Relaxed structures from a DFT study of Si on Ni's site paired with one Ni vacancy in Ni3Si (Pm-3m)

They can include metastable forms and reference structures, such as a clean host or a free molecule. Learned potentials proposed many of the starting structures, and made any amorphous part.

A periodic cell (Ni94Si33), relaxed in r2SCAN:
127
Lattice="6.9283 6.9283 6.9283 6.9283 -6.9283 -6.9283 -6.9283 6.9283 -6.9283" pbc="T T T"
Ni 0.015 1.707 -12.128
Ni 1.842 -1.731 -10.397
Si 0.016 -0.003 -10.395
Ni -1.723 1.723 -10.399
Ni 1.733 1.735 -10.39
Si 3.469 0.098 -10.277
Ni 1.729 0 -8.654
Ni 5.201 -0.03 -8.651
Ni -0.001 1.738 -8.662
Ni -1.737 3.459 -8.668
Ni 1.728 3.47 -8.655
Ni 3.486 -1.777 -8.612
Ni 3.467 1.754 -8.626
Ni -0.02 5.189 -8.636
Ni 5.205 -5.154 -6.94
Si 6.914 -3.461 -6.935
Ni 5.204 -1.781 -6.933
Si 3.47 -0.001 -6.916
Si 6.92 -0.016 -6.929
Ni 1.719 1.736 -6.922
Ni 5.208 1.73 -6.924
Si -0.016 3.465 -6.926
Si 3.465 3.48 -6.915
Ni -5.091 5.197 -6.922
Ni -1.844 5.193 -6.921
Ni 1.715 5.197 -6.922
Ni 5.213 5.203 -6.924
Si -0.016 6.926 -6.928
Si 3.469 6.918 -6.916
Ni 5.199 -3.474 -5.196
Ni 8.642 -3.456 -5.2
Ni 3.465 -1.733 -5.197
Ni 6.925 -1.731 -5.199
Ni 1.73 0.007 -5.197
Ni 5.198 0.006 -5.196
Ni 8.648 -0.009 -5.196
Ni -0.022 1.75 -5.193
Ni 3.463 1.745 -5.197
Ni 6.947 1.755 -5.195
Ni -1.836 3.472 -5.194
Ni 1.708 3.472 -5.196
Ni 5.215 3.472 -5.202
Si -3.465 5.192 -5.193
Ni -0.056 5.201 -5.2
Ni 3.463 5.195 -5.195
Ni 6.982 5.198 -5.198
Ni -5.089 6.92 -5.198
Ni -1.849 6.917 -5.2
Ni 1.715 6.919 -5.196
Ni 5.212 6.922 -5.197
Ni -0.021 8.632 -5.196
Ni 3.464 8.646 -5.201
Si 6.927 -3.461 -3.469
Si 10.392 -3.448 -3.456
Ni 5.208 -1.732 -3.472
Ni 8.656 -1.732 -3.456
Si 3.462 0.008 -3.482
Si 6.93 -0.003 -3.469
Si 10.397 -0.007 -3.451
Ni 1.715 1.737 -3.47
Ni 5.207 1.741 -3.472
Ni 8.667 1.729 -3.46
Si -0.025 3.466 -3.468
Si 3.462 3.48 -3.481
Si 6.947 3.466 -3.467
Ni -1.829 5.161 -3.462
Ni 1.704 5.195 -3.471
Ni 5.215 5.193 -3.473
Si -0.021 6.915 -3.46
Si 3.462 6.911 -3.481
Ni -1.734 8.655 -3.459
Ni 1.719 8.652 -3.471
Ni -1.733 1.773 -3.444
Si 10.429 3.366 -3.319
Ni 3.461 -1.733 -1.788
Ni 3.463 1.762 -1.767
Ni -0.049 5.127 -1.758
Ni 6.947 5.192 -1.754
Ni 3.461 8.624 -1.765
Ni 10.395 -1.721 -1.72
Ni 1.725 0.007 -1.739
Ni 5.198 0.002 -1.738
Ni 8.643 -0.006 -1.728
Ni 6.928 1.736 -1.734
Ni 10.404 1.731 -1.695
Ni -0.023 1.793 -1.734
Ni 1.724 3.47 -1.74
Ni 5.204 3.471 -1.74
Ni 8.669 3.46 -1.724
Ni 3.462 5.2 -1.747
Ni 1.71 6.914 -1.738
Ni 5.21 6.92 -1.738
Ni -0.005 8.655 -1.732
Ni -1.724 10.399 -1.727
Ni 1.727 10.389 -1.738
Ni 0.014 12.129 -1.709
Si 3.461 0.112 -0.113
Si 3.461 10.278 -0.111
Si 0.006 0.009 -0.005
Ni 1.724 1.738 -0.006
Ni 5.196 1.742 -0.004
Ni 8.65 1.722 0.006
Si 3.461 3.481 -0.009
Si 6.93 3.468 0.004
Si 10.401 3.454 0.008
Ni 1.718 5.195 -0.012
Ni 5.198 5.191 -0.009
Ni 8.658 5.196 0.006
Si 3.462 6.91 -0.007
Si 6.928 6.922 0.003
Ni 1.73 8.651 -0.003
Ni 5.196 8.653 -0.003
Si 0.014 10.395 0.002
Ni 3.462 1.787 1.73
Ni 5.209 3.472 1.738
Ni 8.658 3.455 1.729
Ni 3.462 5.195 1.73
Ni 6.928 5.197 1.729
Ni 5.206 6.92 1.731
Ni 3.466 8.607 1.736
Ni 1.845 10.401 1.736
Si 10.391 3.455 3.446
Si 6.925 3.467 3.46
Ni 5.199 5.204 3.474
Ni 8.644 5.197 3.455
Si 6.922 6.933 3.465
Ni 5.213 6.952 5.202

A periodic cell (Ni94Si33), relaxed in r2SCAN:
127
Lattice="6.9283 6.9283 6.9283 6.9283 -6.9283 -6.9283 -6.9283 6.9283 -6.9283" pbc="T T T"
Ni 0.019 1.7 -12.123
Ni 1.803 -1.742 -10.387
Si 0.026 -0.017 -10.394
Ni 1.74 1.722 -10.388
Si 0.007 3.469 -10.382
Si 3.462 0.053 -10.27
Si 5.057 -3.473 -8.772
Ni 0.007 1.742 -8.668
Ni -1.745 3.461 -8.667
Ni 1.744 3.472 -8.66
Ni 3.457 -1.791 -8.616
Ni 1.73 -0.007 -8.648
Ni 5.22 -0.044 -8.632
Ni 3.471 1.734 -8.629
Ni -0.014 5.189 -8.631
Ni 5.199 -5.077 -6.941
Ni 5.196 -1.86 -6.937
Si 3.466 -0.016 -6.922
Si 6.924 -0.023 -6.925
Ni 1.73 1.731 -6.929
Ni 5.206 1.734 -6.928
Si -0.016 3.467 -6.936
Si 3.481 3.482 -6.929
Ni -5.078 5.2 -6.916
Ni -1.861 5.197 -6.921
Ni 1.733 5.206 -6.929
Ni 5.203 5.204 -6.929
Si 7.007 -3.463 -6.841
Ni 8.666 -3.454 -5.169
Ni 3.46 -1.744 -5.19
Ni 6.926 -1.727 -5.197
Ni 1.741 0.008 -5.189
Ni 5.188 -0.014 -5.227
Ni 8.654 -0.007 -5.2
Ni -0.008 1.731 -5.209
Ni 3.471 1.745 -5.198
Ni 6.937 1.728 -5.204
Ni -1.793 3.458 -5.241
Ni 1.733 3.472 -5.228
Ni 5.23 3.473 -5.199
Ni -0.045 5.22 -5.225
Ni 3.471 5.196 -5.193
Ni 6.974 5.226 -5.22
Ni -5.062 6.904 -5.192
Ni -1.878 6.888 -5.18
Ni 1.728 6.919 -5.191
Ni 5.2 6.941 -5.228
Ni -0.033 8.611 -5.184
Ni 3.459 8.658 -5.197
Ni 5.204 -3.474 -5.139
Si -3.474 5.057 -5.085
Si 0.052 3.463 -3.587
Ni 5.213 -1.714 -3.465
Ni 8.656 -1.715 -3.451
Si -0.018 0.027 -3.463
Si 3.468 0.008 -3.476
Si 6.947 0.019 -3.465
Si 10.392 0.059 -3.455
Ni 1.721 1.741 -3.47
Ni 5.213 1.728 -3.478
Ni 8.668 1.741 -3.464
Ni -1.742 1.804 -3.47
Si 3.482 3.478 -3.484
Si 6.986 3.465 -3.474
Ni -1.795 5.134 -3.464
Ni 1.703 5.187 -3.475
Ni 5.229 5.201 -3.483
Si -0.027 6.902 -3.465
Si 3.468 6.91 -3.479
Ni -1.742 8.633 -3.454
Ni 1.717 8.646 -3.465
Ni 5.203 8.636 -3.463
Si -0.02 10.397 -3.45
Si 3.454 10.383 -3.465
Si 10.405 -3.445 -3.445
Ni 3.453 -1.724 -1.79
Ni 3.473 1.738 -1.76
Ni 3.472 5.215 -1.754
Ni 3.452 8.614 -1.759
Ni 10.4 -1.698 -1.729
Ni 1.699 0.02 -1.735
Ni 5.2 -0.002 -1.732
Ni 8.655 0.01 -1.725
Ni 6.921 1.727 -1.729
Ni 10.383 1.789 -1.717
Ni -0.025 1.866 -1.737
Ni 1.784 3.467 -1.735
Ni 5.203 3.468 -1.744
Ni 8.633 3.462 -1.72
Ni -0.041 5.051 -1.749
Ni 6.933 5.199 -1.739
Ni 1.682 6.896 -1.745
Ni 5.211 6.92 -1.739
Ni -0.01 8.657 -1.738
Ni -1.733 10.4 -1.736
Ni 1.728 10.388 -1.732
Ni 0.012 12.129 -1.702
Si 3.464 0.079 -0.088
Si 3.456 10.271 -0.088
Si 0.013 0.013 0
Si 6.904 -0.004 -0.004
Si 10.395 0.021 -0.008
Ni 1.731 1.732 0
Ni 5.193 1.735 0.008
Ni 8.634 1.717 0.014
Si 3.479 3.479 0
Si 6.925 3.467 -0.004
Ni 1.735 5.194 -0.009
Ni 5.189 5.19 0
Ni 8.641 5.206 0.018
Si 3.467 6.926 0.003
Si 6.922 6.923 0
Ni 1.716 8.635 -0.015
Ni 5.205 8.642 -0.018
Si 0.02 10.396 0.008
Si 10.27 3.457 0.087
Ni 3.466 1.785 1.735
Ni 3.467 5.204 1.744
Ni 6.919 5.212 1.738
Ni 5.198 6.934 1.738
Ni 3.461 8.634 1.719
Ni 1.788 10.384 1.716
Ni 5.214 3.473 1.753
Ni 8.613 3.453 1.758
Ni 5.2 5.23 3.482
Ni 8.635 5.204 3.462
Ni 5.225 6.975 5.219
